Relaxed structures: amorphous SiO2/HfO2 with an oxide layer of 50% Be and 50% Nd

Each slab has the added oxide between SiO2 below and HfO2 above. Learned potentials melted, quenched and relaxed it. DFT then relaxed only its middle, for up to 12 steps.

A slab (Be4Hf24Nd4O106Si24), relaxed in r2SCAN:
162
Lattice="10.5 0 0 0 10.5 0 0 0 29" pbc="T T F"
O 9.89 1.242 5.426
O 2.17 0.05 5.466
O 4.675 0.869 5.492
O 7.197 1.579 5.669
O 4.207 8.718 5.828
O 5.341 3.475 5.947
Si 0.76 0.581 6.119
Si 3.661 10.243 6.096
Si 5.706 1.906 6.211
O 4.379 6.017 6.205
O 2.787 3.875 6.308
Si 8.631 1.666 6.419
Si 4.265 4.461 6.66
Si 4.683 7.5 6.818
O 0.191 9.733 6.826
O 1.183 1.843 7.044
O 8.65 3.185 7.008
O 0.354 4.46 6.976
O 6.298 7.531 7.08
Si 1.56 3.396 7.255
O 8.454 5.859 7.383
Si 9.352 4.511 7.612
O 8.646 0.603 7.661
O 3.704 10.429 7.721
O 5.608 1.663 7.828
Si 7.62 7.162 7.967
O 8.622 8.437 7.964
Si 9.533 9.768 7.968
O 3.813 7.754 8.174
O 4.452 4.374 8.285
Si 4.726 0.668 8.751
O 2.054 3.38 8.801
O 9.582 4.357 9.208
O 5.663 9.845 9.245
Si 3.326 4.215 9.449
O 10.164 9.887 9.426
O 7.02 7.389 9.515
Si 3.387 7.264 9.648
O 2.873 5.75 9.731
O 4.131 1.434 10.005
Si 5.96 8.507 10.111
O 0.113 6.367 10.313
O 2.152 8.087 10.28
O 4.679 7.618 10.546
Si 10.107 4.841 10.642
O 3.968 3.686 10.795
Si 10.146 10.182 11.014
O 0.631 0.96 11.154
Si 0.969 7.455 11.179
O 0.622 3.702 11.258
Si 4.16 2.183 11.581
O 6.396 9.118 11.609
O 8.879 5.017 11.701
O 0.139 8.754 11.689
O 8.707 10.437 11.68
Si 1.049 2.278 11.997
O 4.655 0.638 12.182
O 2.638 2.215 12.313
Be 7.892 9.304 12.282
O 1.25 6.576 12.514
O 5.257 2.919 12.726
Nd 7.594 3.53 12.803
Si 5.373 9.885 12.757
O 4.236 8.826 13.234
O 8.147 8.214 13.334
O 0.144 2.156 13.351
Nd 9.447 6.406 13.714
O 6.75 5.274 13.768
Be 1.994 6.251 13.796
O 3.547 6.217 13.919
O 6.536 10.156 13.884
O 9.402 4.133 14.347
Si 4.154 7.663 14.352
Be 7.241 8.805 14.473
Si 0.185 3.136 14.691
Nd 4.105 3.693 14.741
O 1.692 3.763 14.749
O 5.774 7.593 14.754
O 1.025 6.669 14.986
Si 6.506 6.127 15.105
O 3.146 8.174 15.531
O 7.965 6.507 15.683
Nd 7.709 0.85 15.87
O 7.878 9.125 15.863
O 5.61 2.261 15.952
O 10.157 2.253 15.973
O 5.382 5.429 16.019
Si 1.629 7.768 16.022
O 0.653 9.028 16.154
Be 8.002 7.767 16.68
O 1.596 7.075 17.521
O 6.714 7.624 17.724
O 6.559 0.42 17.766
O 9.156 0.554 17.783
O 3.991 3.972 17.789
O 1.243 4.072 17.829
O 9.316 7.537 17.786
O 4.063 0.43 17.937
O 1.209 0.65 17.877
O 6.517 3.993 17.933
Hf 5.312 2.278 18.012
O 9.259 4.13 17.958
O 4.216 7.527 18.004
Hf 0.038 9.495 18.001
Hf 0.067 2.373 18.067
Hf 5.35 5.686 18.131
Hf 0.082 5.704 18.256
Hf 5.313 9.262 18.319
O 1.553 9.138 19.317
Hf 7.903 0.522 19.43
Hf 2.646 0.558 19.36
Hf 2.672 3.986 19.363
Hf 7.878 3.998 19.405
Hf 2.736 7.458 19.386
Hf 7.967 7.54 19.422
O 6.761 2.198 19.563
O 1.521 2.316 19.619
O 6.8 5.834 19.588
O 1.502 5.798 19.69
O 6.747 9.261 19.722
O 9.302 2.238 19.789
O 4.034 2.275 19.794
O 4.061 5.695 19.806
O 9.311 9.295 19.79
O 9.323 5.852 19.865
O 4.029 9.251 19.895
O 2.905 0.52 21.516
O 8.155 0.518 21.51
O 2.914 4.013 21.515
O 8.165 4.007 21.511
O 2.907 7.522 21.519
O 8.159 7.517 21.512
O 0.183 0.518 21.71
O 5.433 0.516 21.712
O 0.192 4.015 21.704
O 5.442 4.015 21.703
O 0.185 7.517 21.711
O 5.434 7.518 21.713
Hf 4.32 2.267 21.999
Hf 9.57 2.267 21.996
Hf 4.325 5.764 22
Hf 9.576 5.762 21.995
Hf 4.318 9.268 22.005
Hf 9.57 9.268 21.997
Hf 1.654 0.518 23.101
Hf 6.906 0.515 23.097
Hf 1.658 4.015 23.098
Hf 6.909 4.012 23.095
Hf 1.656 7.517 23.101
Hf 6.909 7.515 23.097
O 0.506 2.27 23.525
O 2.949 2.267 23.473
O 5.758 2.268 23.525
O 8.199 2.262 23.47
O 0.512 5.764 23.524
O 2.952 5.766 23.469
O 5.764 5.763 23.524
O 8.203 5.761 23.463
O 0.506 9.267 23.524
O 2.947 9.272 23.477
O 5.759 9.266 23.527
O 8.199 9.267 23.467

A slab (Be4Hf24Nd4O106Si24), relaxed in r2SCAN:
162
Lattice="10.5 0 0 0 10.5 0 0 0 29" pbc="T T F"
O 2.688 8.373 5.434
O 8.114 7.74 5.531
O 5.634 8.903 5.474
O 8.917 5.226 5.766
O 0.233 7.231 5.755
O 9.83 2.774 5.979
O 2.514 5.866 6.104
Si 4.132 8.754 6.136
O 7.098 3.295 6.183
Si 9.237 6.753 6.194
O 1.936 1.716 6.254
Si 1.753 7.309 6.281
Si 7.04 8.724 6.278
O 4.581 2.198 6.444
O 4.945 4.82 6.424
Si 8.638 3.799 6.479
O 7.721 10.191 6.497
O 3.812 10.216 6.744
Si 0.407 1.832 6.806
Si 5.612 3.394 6.848
O 10.269 0.332 6.85
Si 3.354 1.25 6.955
Si 3.883 5.871 6.999
O 4.424 7.41 7.024
Si 8.854 0.055 7.61
O 9.16 6.843 7.817
O 6.888 8.104 7.8
O 1.863 7.658 7.901
O 8.757 3.938 8.106
O 0.353 2.418 8.344
O 3.043 1.366 8.524
O 8.46 1.379 8.46
O 5.71 3.415 8.452
O 3.432 5.638 8.554
Si 8.254 7.881 8.671
O 9.001 9.326 8.654
Si 9.342 2.672 8.938
Si 2.546 6.866 9.179
Si 5.22 3.457 10.006
O 1.352 6.152 9.982
Si 3.058 1.566 10.111
O 7.961 7.354 10.163
O 3.648 3.077 10.271
O 3.398 7.753 10.265
O 9.609 2.767 10.504
O 1.556 1.381 10.746
O 6.172 2.343 10.684
O 4.215 0.602 10.756
O 5.393 4.808 10.9
O 9.623 0.287 11.346
Si 0.02 1.639 11.282
O 6.898 10.449 11.275
Si 5.664 1.001 11.45
Si 0.963 6.136 11.541
O 10.023 6.768 11.655
Si 8.517 7.276 11.694
Si 3.463 7.688 11.909
O 1.033 4.638 12.131
Si 8.271 10.292 12.152
O 2.07 6.99 12.379
O 8.475 8.711 12.39
Si 4.996 5.12 12.451
O 4.666 6.721 12.467
O 7.683 6.274 12.633
O 3.566 9.149 12.594
O 0.081 2.237 12.759
O 5.461 1.309 12.998
Be 0.025 3.793 13.142
O 3.722 4.302 13.102
Be 2.166 4.305 13.213
O 6.185 4.525 13.483
O 8.161 0.472 13.603
O 9.097 4.248 13.706
Si 7.755 5.153 13.812
Si 3.146 9.869 14.005
O 3.027 1.001 14.176
O 1.262 3.773 14.329
O 1.603 9.438 14.332
Nd 4.842 2.529 14.613
Nd 0.745 1.254 14.679
O 10.395 6.755 14.737
O 4.219 9.371 15.094
O 7.661 5.592 15.366
O 9.753 9.982 15.495
Hf 7.844 0.058 15.564
Hf 0.388 8.33 15.58
O 6.737 1.784 15.745
Nd 10.429 4.803 15.931
O 6.864 8.917 16.117
O 0.471 2.5 16.528
O 1.883 5.818 16.832
Be 2.834 6.948 16.759
O 2.167 8.354 16.755
Hf 5.079 9.09 16.81
O 4.362 7.08 17.238
O 5.345 3.683 17.41
Nd 6.647 5.506 17.389
O 5.229 0.496 17.488
O 8.108 0.59 17.585
O 10.176 7.896 17.596
O 8.068 3.694 17.667
Hf 6.667 2.068 17.832
O 2.644 0.362 17.943
O 0.199 0.256 17.966
O 2.646 3.663 17.965
Hf 1.385 2.038 18.208
Be 1.806 5.057 18.212
Hf 1.336 9.222 18.389
O 0.245 4.693 18.474
O 5.077 8.944 18.957
Hf 4.15 3.774 19.237
Hf 4.145 0.37 19.288
Hf 9.19 0.395 19.288
Hf 9.204 3.837 19.303
O 5.287 2.08 19.448
O 5.307 5.557 19.417
Hf 4.16 7.162 19.387
Hf 9.208 7.64 19.356
O 10.399 2.157 19.544
O 2.657 5.704 19.583
O 8.233 5.76 19.554
O 7.893 2.051 19.741
O 7.945 9.086 19.685
O 2.741 8.954 19.799
O 2.788 2.039 19.863
O 0.004 9.065 19.904
O 3.875 0.335 21.429
O 9.124 0.337 21.428
O 3.87 3.845 21.426
O 9.121 3.837 21.429
O 3.876 7.337 21.427
O 9.125 7.34 21.426
O 1.348 0.339 21.624
O 6.598 0.337 21.62
O 1.345 3.838 21.624
O 6.595 3.839 21.623
O 1.351 7.34 21.618
O 6.6 7.34 21.625
Hf 2.461 2.089 21.913
Hf 7.712 2.089 21.912
Hf 2.464 5.589 21.91
Hf 7.712 5.589 21.912
Hf 2.467 9.09 21.912
Hf 7.717 9.089 21.913
Hf 5.132 0.337 23.01
Hf 10.379 0.336 23.012
Hf 5.125 3.839 23.01
Hf 10.375 3.837 23.012
Hf 5.129 7.338 23.012
Hf 10.382 7.338 23.008
O 1.025 2.087 23.439
O 3.835 2.094 23.381
O 6.275 2.087 23.435
O 9.084 2.089 23.385
O 1.026 5.589 23.433
O 3.832 5.592 23.387
O 6.274 5.587 23.437
O 9.085 5.591 23.383
O 1.032 9.087 23.435
O 3.84 9.088 23.386
O 6.281 9.09 23.438
O 9.091 9.09 23.386

A slab (Be4Hf24Nd4O106Si24), relaxed in r2SCAN:
162
Lattice="10.5 0 0 0 10.5 0 0 0 28" pbc="T T F"
O 8.064 9.692 5.006
O 6.904 7.275 5.247
O 8.141 2.042 5.447
O 1.685 6.778 5.517
O 9.667 7.594 5.521
O 1.143 9.414 5.511
O 4.306 6.373 5.643
Si 8.178 8.204 5.711
O 1.596 1.596 5.825
O 2.412 4.269 5.885
Si 8.206 0.493 6.001
Si 0.683 7.931 6.045
O 10.346 3.455 6.199
Si 2.838 5.842 6.17
Si 5.647 7.048 6.299
Si 0.858 0.258 6.393
O 9.749 0.4 6.515
Si 1.409 3.101 6.458
Si 8.802 3.103 6.524
O 8.108 4.556 6.699
O 5.395 8.51 7.029
O 6.993 0.261 7.095
O 7.948 8.412 7.332
O 6.148 6.028 7.447
O 0.767 7.976 7.675
O 2.857 6.079 7.764
Si 6.639 9.309 7.764
O 8.52 2.298 7.92
O 1.36 10.481 7.915
O 1.627 2.932 8.045
Si 7.375 5.182 8.016
Si 0.899 9.18 8.766
O 6.852 3.969 8.95
O 8.44 5.833 9.107
Si 7.526 2.526 9.169
O 6.223 1.572 9.305
Si 3.396 5.896 9.255
O 6.224 9.039 9.337
O 3.505 1.78 9.418
Si 2.546 3.084 9.353
O 3.605 4.312 9.356
O 4.781 6.678 9.413
O 9.94 9.315 9.487
O 1.987 9.047 9.933
Si 4.903 1.724 10.221
Si 5.365 7.932 10.209
O 8.528 2.313 10.437
O 2.349 6.46 10.386
O 1.577 3.408 10.606
O 4.017 8.515 10.949
Si 2.174 7.918 11.123
Si 9.791 9.077 11.083
O 4.907 0.44 11.179
Nd 9.478 5.779 11.21
O 4.996 2.86 11.359
O 6.197 7.346 11.438
O 0.434 7.906 11.428
O 8.546 8.151 11.537
O 9.68 0.074 11.703
Si 8.721 1.417 11.794
Be 4.277 9.758 11.765
O 7.265 0.954 12.248
Si 1.836 3.743 12.207
Be 4.615 3.785 12.539
O 3.246 4.462 12.626
Si 7.341 7.614 12.556
O 0.683 4.786 12.666
O 1.929 2.183 12.773
O 9.361 2.482 12.826
O 2.471 7.94 12.769
O 7.866 6.116 12.961
Hf 5.571 1.36 13.077
O 4.142 9.977 13.246
O 5.629 3.335 13.645
O 6.872 8.662 13.641
Si 2.943 9.078 13.893
O 1.738 10.179 13.955
Si 1.78 1.301 14.141
Si 9.434 2.23 14.458
O 6.04 0.629 14.773
O 8.564 0.939 14.751
O 0.434 1.807 14.832
Nd 2.226 5.949 14.901
Nd 6.961 4.794 15.022
O 2.999 1.701 15.114
O 9.012 3.672 15.124
O 3.367 8.145 15.137
O 8.951 8.26 15.195
Hf 7.644 9.764 15.243
O 3.534 4.263 15.525
Be 2.665 3.014 15.992
Nd 4.843 1.022 16.639
O 1.192 3.509 16.616
O 8.431 5.893 16.669
O 0.546 6.179 16.717
O 0.828 9.049 16.722
O 6.157 9.369 16.747
O 6.164 3.173 16.822
O 5.779 6.072 16.787
Hf 9.704 7.892 16.941
O 3.266 6.308 17.004
Hf 9.722 4.344 17.106
O 8.752 10.064 17.137
Hf 4.362 8.072 17.314
O 9.111 2.42 17.426
Hf 4.407 4.518 17.422
O 3.44 9.9 17.427
O 3.391 2.585 17.481
Be 9.404 0.93 17.945
Hf 7.114 6.145 18.397
O 8.218 7.863 18.432
Hf 1.674 9.55 18.368
Hf 7.313 2.648 18.548
Hf 1.69 2.895 18.488
Hf 1.772 6.269 18.485
Hf 7.235 9.716 18.548
O 0.646 0.96 18.672
O 8.267 4.466 18.672
O 5.844 0.952 18.775
O 2.917 4.583 18.832
O 2.94 7.925 18.788
O 0.38 4.476 18.894
O 0.389 7.881 18.939
O 5.67 7.92 18.888
O 5.713 4.512 18.992
O 8.335 0.891 19.121
O 1.58 2.703 20.586
O 6.836 2.699 20.594
O 1.585 6.198 20.585
O 6.836 6.193 20.59
O 1.58 9.696 20.585
O 6.83 9.702 20.592
O 4.306 2.699 20.779
O 9.556 2.703 20.79
O 4.308 6.199 20.787
O 9.557 6.202 20.782
O 4.304 9.701 20.787
O 9.55 9.699 20.777
Hf 0.166 0.949 21.066
Hf 5.421 0.951 21.077
Hf 5.423 4.448 21.073
Hf 0.171 4.453 21.071
Hf 0.17 7.952 21.067
Hf 5.419 7.95 21.073
Hf 2.833 2.698 22.169
Hf 8.084 2.7 22.18
Hf 2.833 6.198 22.173
Hf 8.086 6.199 22.175
Hf 2.83 9.699 22.172
Hf 8.084 9.698 22.174
O 1.533 0.949 22.538
O 1.535 4.454 22.548
O 6.789 7.949 22.544
O 1.537 7.951 22.542
O 9.229 0.945 22.593
O 3.975 0.953 22.598
O 6.787 0.953 22.553
O 3.977 4.445 22.593
O 6.787 4.449 22.552
O 9.23 4.454 22.598
O 3.978 7.948 22.598
O 9.231 7.951 22.595

A slab (Be4Hf24Nd4O106Si24), relaxed in r2SCAN:
162
Lattice="10.5 0 0 0 10.5 0 0 0 29" pbc="T T F"
O 3.106 8.949 5.396
O 0.48 10.253 5.425
O 5.95 8.423 5.547
O 4.925 0.256 5.877
O 8.492 9.428 5.984
O 8.967 1.576 6.125
Si 4.584 9.181 6.074
Si 1.683 9.349 6.119
O 7.892 6.78 6.222
Si 9.61 0.079 6.303
Si 7.364 8.308 6.391
O 0.907 7.991 6.513
O 6.48 2.259 6.64
O 8.209 4.13 6.816
O 10.202 5.732 6.935
Si 8.014 2.541 7.048
Si 5.309 1.259 7.081
Si 8.597 5.654 7.166
O 3.987 2.076 7.449
O 2.145 10.183 7.431
Si 0.682 6.831 7.591
O 4.511 8.769 7.668
O 10.131 0.107 7.861
O 2.105 6.207 7.963
O 7.072 8.589 7.975
O 5.833 0.377 8.344
Si 1.116 0.447 8.424
O 1.533 2.036 8.409
O 8.243 2.182 8.619
Si 3.064 2.583 8.647
Si 5.747 9.278 8.613
O 3.358 4.165 8.715
O 8.265 6.064 8.716
O 0.012 7.313 8.996
Si 2.675 5.5 9.282
Si 9.096 7.018 9.773
O 3.785 1.891 9.924
O 3.825 6.436 9.916
O 1.277 10.477 9.945
Si 8.799 2.397 10.114
O 5.225 8.775 10.086
O 10.279 3.037 10.314
O 8.69 8.536 10.32
O 1.522 5.122 10.385
O 8.783 0.854 10.668
Si 4.003 7.839 10.705
O 2.459 8.407 10.719
O 7.832 3.508 10.803
O 9.073 5.98 11.046
Si 0.888 3.82 11.225
O 6.422 5.86 11.217
Si 9.031 9.86 11.222
Si 7.767 5.004 11.433
Si 1.753 9.765 11.407
Si 3.364 1.845 11.469
O 2.065 2.783 11.555
O 0.051 9.72 11.842
O 2.921 0.343 11.867
O 4.285 7.575 12.282
O 4.627 2.238 12.4
O 0.383 4.449 12.59
O 8.171 9.841 12.61
Nd 1.538 6.557 12.893
O 7.57 4.721 13.048
O 3.223 5.041 13.03
Hf 5.95 6.596 13.055
O 1.924 9.097 13.189
O 7.84 7.287 13.285
Si 7.545 8.805 13.71
O 5.939 8.688 13.84
Si 5.203 2.079 13.912
O 6.872 2.269 13.998
Be 0.336 3.519 14.232
Si 7.852 3.622 14.215
O 9.326 3.11 14.321
Nd 0.086 9.972 14.299
O 1.111 1.993 14.482
Nd 3.839 9.159 14.502
O 4.8 0.7 14.615
O 0.181 7.637 14.654
O 5.307 5.904 14.794
O 4.741 3.29 14.858
Hf 3.414 4.844 14.863
O 2.708 6.837 15.04
O 1.167 4.759 15.052
O 8.312 9.289 15.061
O 7.318 4.298 15.587
Si 1.55 1.755 16.023
Be 6.299 5.484 16.007
Hf 0.864 6.527 16.117
O 1.621 0.053 16.17
O 2.768 2.816 16.449
Nd 6.552 2.368 16.717
O 6.873 6.803 16.822
O 0.326 2.127 17.046
Hf 7.898 8.598 16.956
O 6.311 9.831 17.237
O 5.426 4.799 17.275
O 9.793 7.78 17.302
O 10.034 5.337 17.419
O 1.982 7.894 17.399
O 2.297 5.263 17.609
O 9.288 10.176 17.676
O 8.249 2.543 18.033
Hf 0.624 9.345 18.033
Hf 3.792 3.721 18.11
Hf 0.674 3.8 18.126
O 5.234 2.423 18.6
Hf 6.021 6.213 18.714
O 4.524 7.731 18.863
O 2.394 2.786 19.033
Hf 9.474 6.545 19.043
O 7.424 7.979 18.969
Hf 9.171 1.246 19.052
Hf 2.453 6.762 19.071
Hf 5.817 9.338 19.075
O 0.729 0.288 19.483
O 4.074 5.282 19.533
O 7.7 5.447 19.518
O 0.601 7.957 19.491
O 4.409 0.153 19.623
O 0.092 2.691 19.64
O 0.65 5.42 19.632
O 7.369 0.237 19.651
Be 5.334 1.426 19.732
Be 1.491 1.823 19.828
O 2.29 1.384 21.237
O 5.792 1.383 21.241
O 9.292 1.385 21.241
O 2.293 6.636 21.246
O 5.792 6.631 21.244
O 9.295 6.636 21.243
O 2.295 4.108 21.436
O 5.794 4.105 21.437
O 9.295 4.108 21.441
O 2.295 9.356 21.439
O 5.795 9.355 21.435
O 9.293 9.356 21.437
Hf 0.544 5.223 21.728
Hf 4.045 5.222 21.726
Hf 7.545 5.22 21.725
Hf 0.543 10.471 21.722
Hf 4.046 10.469 21.721
Hf 7.545 10.471 21.724
Hf 2.294 2.633 22.823
Hf 5.793 2.633 22.827
Hf 9.294 2.633 22.826
Hf 2.293 7.886 22.831
Hf 5.794 7.884 22.827
Hf 9.293 7.885 22.828
O 0.544 1.338 23.194
O 4.044 1.337 23.192
O 7.545 1.337 23.198
O 0.543 6.59 23.202
O 4.045 6.588 23.199
O 7.544 6.588 23.197
O 0.547 3.779 23.25
O 4.044 3.779 23.251
O 7.543 3.779 23.253
O 0.543 9.032 23.25
O 4.045 9.03 23.251
O 7.542 9.03 23.252

A slab (Be4Hf24Nd4O106Si24), relaxed in r2SCAN:
162
Lattice="10.5 0 0 0 10.5 0 0 0 29" pbc="T T F"
O 5.563 3.87 5.493
O 8.309 4.967 5.508
O 2.836 3.386 5.728
O 0.028 6.51 5.767
O 0.514 9.245 5.883
O 0.252 3.848 5.991
O 1.137 1.319 6.185
Si 7.028 4.199 6.195
Si 9.777 5.136 6.229
O 6.629 0.207 6.388
O 9.182 0.542 6.407
O 7.637 2.713 6.404
Si 4.324 3.213 6.37
O 4.456 1.588 6.498
Si 1.472 2.885 6.464
O 4.326 9.26 6.547
Si 0.607 7.782 6.597
Si 0.201 0.11 6.718
Si 5.103 0.162 6.94
Si 7.81 1.194 6.903
O 2.194 7.564 6.915
O 6.644 5.121 7.49
Si 3.623 8.075 7.486
O 4.559 6.758 7.699
O 4.365 4.037 7.792
O 9.522 5.233 7.817
O 10.154 7.907 7.92
O 1.792 2.909 8.056
Si 5.218 5.362 8.258
O 0.399 10.289 8.339
O 5.194 0.178 8.547
O 7.838 1.337 8.505
O 3.38 8.829 8.911
Si 10.381 8.952 9.153
Si 9.374 4.861 9.386
Si 1.727 3.531 9.591
Si 4.444 9.791 9.634
O 8.276 3.63 9.712
O 0.317 4.291 9.813
O 5.412 5.413 9.857
O 8.993 9.287 9.889
Si 7.908 2.075 9.952
O 2.914 4.496 10.019
O 0.924 8.358 10.219
O 8.781 6.011 10.319
O 5.592 8.915 10.403
O 3.648 0.236 10.668
O 1.691 2.319 10.733
Be 4.152 4.953 10.695
O 8.998 1.263 10.833
O 6.633 2.076 11.025
Si 8.99 10.201 11.227
Nd 7.065 5.503 11.63
Si 0.907 8.673 11.804
Si 6.132 9.121 11.911
O 7.625 9.72 11.973
O 10.405 9.986 11.994
O 4.634 4.969 12.17
O 2.466 8.96 12.224
Si 3.432 10.255 12.198
Si 1.751 2.314 12.329
O 6.225 7.616 12.589
Si 6.555 2.283 12.679
O 4.96 9.946 12.677
O 0.28 7.578 12.76
O 2.473 0.904 12.904
O 4.991 2.551 13.047
O 2.58 3.52 13.017
O 7.406 3.641 13.047
O 0.292 2.344 13.05
Si 4.134 3.918 13.297
O 7.05 1.113 13.665
Be 0.346 8.087 14.153
Si 6.221 7.401 14.26
O 7.176 6.129 14.441
Be 2.145 0.169 14.516
Si 0.109 2.363 14.66
O 4.312 4.486 14.797
O 6.394 8.915 14.845
O 1.119 9.368 14.773
O 4.719 7.143 14.873
O 3.541 10.177 14.882
O 0.011 3.911 15.17
O 1.27 1.372 15.281
O 9.252 1.697 15.274
O 0.545 7.035 15.281
O 8.963 9.585 15.344
Hf 7.361 0.253 15.423
Nd 7.868 3.991 15.394
Be 1.466 8.211 15.92
Hf 4.445 9.005 16.047
O 6.748 2.156 16.31
Hf 10.457 10.489 16.291
Hf 0.554 5.465 16.36
Hf 4.25 5.715 16.369
O 2.83 7.595 16.553
O 5.953 10.129 16.939
O 2.42 4.81 16.968
O 9.153 5.388 17.02
O 0.691 8.825 17.161
O 5.634 4.601 17.322
O 5.377 7.362 17.392
O 3.155 9.929 17.688
O 8.839 10.331 17.723
O 8.66 2.91 17.956
O 0.442 1.177 18.1
Hf 6.218 2.786 18.132
O 0.732 6.391 18.312
Nd 9.209 8.098 18.404
O 4.692 1.552 18.522
Hf 2.283 8.263 18.528
Hf 8.918 4.696 18.945
Hf 5.586 10.274 18.885
Hf 9.098 1.279 19.015
O 3.517 6.484 19.039
Nd 2.47 1.363 19.05
Hf 2.182 5.013 19.058
O 7.686 6.353 19.055
O 7.097 1.126 19.204
Hf 5.772 6.959 19.239
O 3.449 3.574 19.51
O 0.328 3.91 19.51
O 6.965 8.754 19.456
O 7.214 3.854 19.622
O 0.539 8.867 19.588
O 4.123 8.873 19.598
O 2.067 10.393 21.141
O 5.572 10.39 21.14
O 9.07 10.394 21.142
O 2.076 5.143 21.155
O 5.575 5.142 21.155
O 9.078 5.147 21.161
O 2.071 2.616 21.346
O 5.574 2.615 21.343
O 9.073 2.619 21.349
O 2.075 7.863 21.338
O 5.574 7.861 21.339
O 9.075 7.866 21.347
Hf 0.324 3.734 21.642
Hf 3.823 3.731 21.635
Hf 7.323 3.733 21.64
Hf 0.325 8.981 21.623
Hf 3.824 8.979 21.621
Hf 7.323 8.979 21.625
Hf 2.07 1.141 22.729
Hf 5.572 1.141 22.728
Hf 9.07 1.141 22.73
Hf 2.077 6.396 22.736
Hf 5.574 6.395 22.737
Hf 9.076 6.398 22.743
O 0.332 5.1 23.118
O 3.827 5.099 23.11
O 7.324 5.1 23.115
O 0.319 10.346 23.098
O 3.822 10.348 23.093
O 7.32 10.346 23.097
O 0.321 2.288 23.164
O 3.821 2.289 23.158
O 7.32 2.288 23.162
O 0.328 7.544 23.157
O 3.825 7.544 23.157
O 7.323 7.543 23.158

A slab (Be4Hf24Nd4O106Si24), relaxed in r2SCAN:
162
Lattice="10.5 0 0 0 10.5 0 0 0 28" pbc="T T F"
O 8.124 0.929 5.065
O 7.974 6.078 5.208
O 0.269 1.223 5.337
O 9.106 3.44 5.265
O 7.489 8.835 5.282
O 5.513 0.102 5.378
Si 9.298 1.867 5.703
Si 7.098 10.354 5.726
O 2.879 0.58 5.877
O 4.642 2.486 5.969
Si 8.251 4.642 5.987
O 5.643 7.14 6.002
Si 7.268 7.373 5.962
O 1.047 9.253 6.141
O 6.774 4.021 6.187
O 4.247 4.987 6.224
Si 1.318 0.357 6.257
Si 4.408 0.924 6.261
O 2.831 7.26 6.321
Si 4.265 6.544 6.644
Si 5.257 3.793 6.656
Si 1.547 7.996 7.047
O 7.22 0.104 7.338
O 9.171 1.807 7.323
O 0.276 7.023 7.33
O 9.016 5.047 7.376
O 8.074 7.434 7.396
O 1.049 0.831 7.794
O 4.71 0.629 7.851
Si 9.333 6.546 7.95
O 5.75 8.758 8.155
O 5.366 3.629 8.268
O 4.401 6.579 8.266
Si 6.03 10.327 8.392
Si 10.263 1.562 8.475
O 2.059 8.61 8.455
O 2.837 3.448 8.828
Si 5.064 7.685 9.203
O 0.303 2.858 9.28
Si 4.325 3.488 9.479
O 9.483 6.716 9.55
O 9.566 0.613 9.601
O 1.15 5.28 9.666
Si 1.564 3.724 9.802
O 6.332 0.308 9.887
Si 2.335 8.679 10.037
O 6.098 6.959 10.236
O 3.896 8.244 10.169
O 4.633 2.206 10.428
O 4.382 4.84 10.353
Si 0.303 6.381 10.458
O 1.226 7.695 10.722
O 2.274 10.105 10.803
Si 5.474 0.999 11.089
Si 5.525 5.645 11.129
Si 9.224 0.407 11.158
O 2.043 3.487 11.317
O 8.169 9.629 11.446
O 6.752 4.725 11.503
O 4.626 10.309 11.81
O 8.845 1.811 11.886
O 10.273 5.874 11.882
O 10.406 10.169 12.022
Be 9.421 8.991 12.069
Si 3.039 10.47 12.218
O 6.376 1.477 12.305
O 4.892 6.45 12.398
O 2.879 1.518 12.665
Si 2.716 3.155 12.773
Be 7.369 4.702 12.869
Nd 6.607 7.968 12.91
Si 7.725 1.891 13.068
O 4.074 3.983 13.217
O 9.412 8.024 13.208
O 8.061 5.992 13.346
Si 9.625 6.391 13.284
O 2.675 9.38 13.373
O 7.402 3.366 13.674
Be 4.364 5.564 13.665
O 1.624 3.634 13.869
O 8.105 0.914 14.301
Nd 0.331 9.771 14.413
O 0.06 5.953 14.481
O 5.764 5.498 14.58
O 3.138 6.193 14.624
O 5.41 8.152 14.715
O 1.263 1.151 14.89
O 4.543 1.98 15.036
Hf 5.682 3.519 15.096
Hf 3.299 8.292 15.098
Hf 1.631 4.991 15.253
O 1.464 8.347 15.877
Hf 2.825 1.418 15.958
O 3.554 10.056 16
Hf 8.492 1.154 16.332
O 7.127 2.928 16.364
Hf 5.896 6.596 16.387
O 9.711 10.149 16.359
O 2.424 3.379 16.567
O 4.914 4.577 16.749
O 7.106 8.21 16.828
O 4.235 7.684 16.95
O 0.504 4.829 16.974
O 9.495 2.541 17.259
O 7.652 5.656 17.296
Nd 5.339 10.122 17.389
O 1.5 1.098 17.672
O 4.298 1.666 17.751
O 7.384 0.686 17.872
Hf 0.895 2.922 17.933
Hf 7.852 3.876 18.011
Nd 0.699 9.369 17.994
Hf 4.241 3.473 18.294
O 9.759 7.201 18.391
O 2.335 6.366 18.477
O 5.831 6.707 18.644
Hf 7.731 7.621 18.6
Hf 0.483 5.797 18.707
Hf 3.917 7.331 18.948
O 6.118 3.723 19.075
O 2.373 3.776 19.139
O 9.682 4.154 19.115
O 2.838 9.028 19.082
O 9.048 9.42 19.107
O 6.386 9.234 19.201
Be 7.75 10.337 19.167
O 0.77 0.188 20.754
O 4.269 0.195 20.75
O 7.77 0.195 20.752
O 0.773 5.438 20.757
O 4.27 5.447 20.755
O 7.769 5.448 20.758
O 0.772 2.912 20.948
O 7.774 2.922 20.946
O 0.77 8.162 20.939
O 4.271 2.92 20.951
O 4.271 8.169 20.953
O 7.769 8.169 20.951
Hf 2.52 4.034 21.24
Hf 6.022 4.038 21.236
Hf 9.524 4.036 21.239
Hf 2.519 9.282 21.232
Hf 6.02 9.286 21.238
Hf 9.521 9.285 21.233
Hf 0.77 1.445 22.339
Hf 4.269 1.447 22.336
Hf 7.771 1.451 22.335
Hf 0.77 6.7 22.337
Hf 4.27 6.697 22.341
Hf 7.77 6.701 22.342
O 2.519 0.152 22.704
O 6.017 0.157 22.707
O 9.519 0.155 22.706
O 2.523 5.405 22.712
O 6.019 5.407 22.71
O 9.521 5.407 22.71
O 2.518 2.594 22.768
O 6.023 2.598 22.76
O 9.521 2.597 22.765
O 2.515 7.847 22.763
O 6.021 7.849 22.77
O 9.524 7.849 22.762
